Relaxed structures from a DFT study of these cases:
- bulk polar (Pca21) ZrO2; stress-free
- bulk rock-salt TaN; stress-free
- a shorted capacitor of polar (Pca21) ZrO2 (001) between N-ended TaN(111) electrodes; 8 cation planes thick, rock-salt TaN strained to fit the film, abrupt single-domain model

They can include metastable forms, forms that only their symmetry keeps from distorting, and reference structures, such as a clean host or a free molecule. Many lattices were held, and may come from another functional. Learned potentials proposed many of the starting structures, and made any amorphous part.

A periodic stack of film and electrode (40 N, 96 O, 30 Ta and 48 Zr atoms), relaxed in r2SCAN+rVV10 with its third lattice vector free:
214
Lattice="5.2694 0 0 0 15.1772 0 -1.8329 5.9674 30.5678" pbc="T T T"
Zr 2.524 12.805 0.045
Zr 2.589 2.66 0.069
Zr 5.169 9.9 0.069
Zr 5.19 14.965 0.1
Zr 2.545 7.706 0.217
Zr 5.165 5.186 0.333
O 0.638 7 0.327
O 0.796 1.594 0.441
O 3.426 11.054 0.47
O 3.432 0.887 0.621
O 0.77 11.711 0.605
O 4.023 3.564 1.3
O 1.49 4.002 1.312
O 4.075 13.675 1.32
O 1.458 14.131 1.293
O 4.085 8.672 1.36
O 1.382 9.184 1.401
O 2.239 6.852 2.34
O 4.803 5.774 2.4
Zr 0.255 2.622 2.557
Zr 0.317 7.657 2.637
Zr 2.893 10.008 2.64
Zr 0.262 12.676 2.579
Zr 2.908 15.093 2.602
Zr 2.889 4.962 2.689
O 4.722 0.836 3.125
O 2.059 1.664 3.131
O 4.702 10.963 3.189
O 2.078 11.791 3.158
O 1.343 3.979 3.845
O 3.992 13.679 3.832
O 1.352 14.108 3.819
O 4.09 3.504 3.856
O 4.007 8.612 3.87
O 1.47 9.09 3.904
O 0.707 6.771 4.637
O 3.308 5.802 4.681
Zr 2.551 2.607 5.123
Zr -0.091 4.958 5.14
Zr 2.564 12.722 5.118
Zr -0.066 15.053 5.111
Zr 2.554 7.645 5.16
Zr -0.081 9.982 5.152
O 0.753 1.641 5.697
O 3.383 10.954 5.712
O 0.758 11.766 5.703
O 3.386 16.002 5.664
O 3.991 3.532 6.391
O 1.462 3.996 6.368
O 4.098 8.603 6.397
O 1.357 9.056 6.421
O 4.114 13.673 6.367
O 1.478 14.105 6.363
O 4.733 5.868 7.086
O 2.095 6.732 7.097
Zr 0.267 2.605 7.637
Zr 2.906 15.058 7.645
Zr 2.906 4.943 7.667
Zr 0.273 7.65 7.691
Zr 2.9 9.993 7.663
Zr 0.27 12.712 7.651
O 2.081 1.654 8.215
O 4.71 10.947 8.241
O 2.073 11.764 8.242
O 4.708 16.01 8.22
O 4.104 3.546 8.915
O 1.358 3.996 8.89
O 3.994 8.606 8.92
O 1.47 9.058 8.946
O 3.988 13.668 8.903
O 1.354 14.109 8.9
O 3.378 5.884 9.595
O 0.745 6.718 9.6
Zr 2.561 2.586 10.156
Zr -0.075 4.933 10.19
Zr 2.558 7.665 10.212
Zr -0.082 10.008 10.187
Zr 2.555 12.716 10.189
Zr -0.08 15.055 10.183
O 3.374 15.991 10.731
O 0.741 16.84 10.728
O 3.375 10.94 10.765
O 0.738 11.781 10.75
O 4.003 3.534 11.437
O 1.47 3.99 11.408
O 4.095 8.609 11.447
O 4.1 13.658 11.445
O 1.467 14.117 11.445
O 1.358 9.068 11.474
O -0.539 5.88 12.112
O 2.085 6.721 12.117
Zr 0.287 2.565 12.684
Zr 2.908 4.924 12.675
Zr 0.269 7.678 12.713
Zr 2.909 10.028 12.731
Zr 0.272 12.715 12.717
Zr 2.915 15.053 12.716
O -0.518 10.91 13.24
O 2.122 11.842 13.192
O -0.497 15.929 13.163
O 2.128 16.866 13.192
O 1.385 3.998 13.921
O 4.093 3.522 13.964
O 4.014 8.596 13.974
O 1.454 9.067 14.015
O 4.026 13.631 14
O 1.387 14.134 13.997
O 3.381 5.877 14.575
O 0.745 6.722 14.611
Zr -0.074 4.934 15.132
Zr 2.562 7.635 15.174
Zr -0.113 10.04 15.248
Zr 2.542 12.701 15.205
Zr -0.083 15.085 15.193
Zr 2.557 17.745 15.191
O 3.185 10.793 15.494
O 0.641 11.945 15.517
O 3.273 15.819 15.453
O 0.588 16.985 15.468
O 1.468 4.126 16.426
O 4.044 8.473 16.51
O 4.072 3.582 16.551
O 1.39 8.989 16.604
O 3.99 13.648 16.622
O 1.338 14.154 16.615
O -0.549 5.902 17.008
O 2.084 6.63 17.071
O -0.43 10.674 17.342
O 2.279 17.133 17.3
Zr 2.819 15.231 17.543
Zr 2.972 9.929 17.628
Zr 0.172 12.55 17.599
Zr 0.433 17.873 17.573
Zr 2.953 4.966 17.711
Zr 0.288 7.543 17.667
O 2.176 11.849 17.84
O -0.482 16.037 17.781
N 1.358 4.205 19.315
N 3.944 8.76 19.406
N 3.883 5.716 19.549
N 1.353 10.155 19.539
N -1.129 11.807 19.531
N 3.636 14.603 19.528
N 3.939 17.994 19.542
N 1.18 7.259 19.602
N 1.1 13.414 19.558
N 1.375 16.405 19.566
Ta 2.236 11.84 19.937
Ta -0.576 16.218 19.875
Ta -0.326 4.186 20.625
Ta 2.136 5.802 20.688
Ta -0.609 7.224 20.682
Ta -0.427 10.24 20.657
Ta 2.074 17.91 20.71
Ta 2.224 8.66 20.754
Ta -0.486 13.364 20.863
Ta 2.009 14.799 20.86
N 0.074 15.292 21.578
N 2.997 10.439 21.677
N 0.343 5.64 21.934
N 0.46 11.752 21.947
N 0.378 8.793 21.981
N 2.965 13.189 21.954
N 3.036 16.352 21.996
N 0.423 17.851 22.038
N 3.021 19.427 21.956
N 3.158 7.129 22.113
Ta 1.285 7.193 23.041
Ta 3.827 8.9 23.206
Ta 1.487 10.276 23.195
Ta 3.843 11.648 23.227
Ta 1.212 13.351 23.214
Ta -1.206 14.772 23.222
Ta 1.203 16.162 23.186
Ta -1.314 17.894 23.23
Ta -1.253 5.535 23.399
Ta 1.265 19.387 23.368
N -0.449 7.26 24.444
N 2.171 17.705 24.44
N 2.212 5.783 24.478
N 2.128 8.656 24.462
N -0.365 10.257 24.462
N 2.103 11.846 24.47
N -0.544 13.206 24.511
N 2.268 14.791 24.476
N -0.507 16.34 24.496
N -0.572 19.241 24.677
Ta 0.494 5.572 25.731
Ta 0.54 17.93 25.778
Ta 3.022 7.161 25.885
Ta 0.495 8.81 25.852
Ta 0.26 11.769 25.881
Ta 2.983 13.305 25.89
Ta 3.16 16.312 25.977
N 1.315 7.237 26.782
N -1.297 8.671 26.821
N 1.29 10.299 26.788
N -1.446 11.731 26.847
N -1.287 14.759 26.808
N 1.454 19.347 26.808
N -1.299 5.748 26.858
N 1.236 13.257 26.869
N 1.373 16.387 26.913
N -1.255 17.734 27.033
Ta 3.07 10.016 27.809
Ta 0.626 14.882 27.809
Ta 3.265 19.399 27.775
O 1.882 9.138 29.09
O -1.018 10.335 29.27
O 1.9 14.695 29.297
O -0.553 15.077 29.342
O 2.068 19.734 29.331
O -0.73 19.756 29.304
O 1.505 11.873 30.463
